Trigonal Mg3AlGaSe6 from first principles

This crystal was modelled from Mg3InGaO6 (R3m; itself a constructed crystal) by replacing In by Al, then replacing O by Se.

How was it computed?
r2SCAN: meta-GGA DFT (our DFT code), gave the structure
HSE06: hybrid DFT (our DFT code), at the r2SCAN geometry
PBEsol: plane-wave DFT (our DFT code), relaxed for itself

Computing times, on virtual CPUs of a shared AMD EPYC server
Method | k-points | One run
r2SCAN (our DFT code) | 8×8×8 | 4.5 min on 1 CPU
PBEsol (our DFT code) | 8×8×8 | 2.1 min on 1 CPU
OFR2 (VASP) | 8×8×8 | not given
r2SCAN+D4 (our DFT code) | 8×8×8 | 3 min on 1 CPU
HSE06 (our DFT code) | 4×4×4 | 2.9 min on 4 CPUs
r2SCAN50+SOC (our DFT code) | 4×4×4 | 13 min on 16 CPUs
One run is the wall time to compute the 11-atom cell from scratch, at fixed geometry with those k-points, plus any analysis of its bands, orbitals and charges, which differs between methods.

Where are the atoms?
data_Mg3AlGaSe6
_symmetry_space_group_name_H-M 'R3m'
_symmetry_Int_Tables_number 160
_cell_length_a 4.001
_cell_length_b 4.001
_cell_length_c 58.313
_cell_angle_alpha 90
_cell_angle_beta 90
_cell_angle_gamma 120
loop_
_atom_site_label
_atom_site_fract_x
_atom_site_fract_y
_atom_site_fract_z
Se1 0 0 0.9464
Se2 0 0 0.8278
Se3 0 0 0.6596
Se4 0 0 0.5553
Se5 0 0 0.4329
Se6 0 0 0.0549
Mg1 0 0 0.0091
Mg2 0 0 0.8707
Mg3 0 0 0.4761
Ga1 0 0 0.5976
Al1 0 0 0.7429

What does the calculation predict?
Band gap (eV): r2SCAN gives 0.17, HSE06 gives 0.52, PBEsol gives 0.24
Formation energy (eV/atom): r2SCAN gives −1.067, PBEsol gives −0.884
Volume per atom (Å³): r2SCAN gives 24.50, PBEsol gives 24.18
Bulk modulus (GPa): PBEsol gives 52

The r2SCAN gap is so narrow that the bands may be crossed or inverted. r2SCAN50 typically makes a semiconductor's gap 2.2 eV too wide. The hybrid r2SCAN50+SOC in our DFT code disagrees on the band gap, giving 2.32 eV. Local-orbital BLYP in the program SIESTA disagrees on the volume per atom, giving 26.89 Å³.

What is known of its stability?
At 0 K, PBEsol finds no imaginary vibration at the zone centre.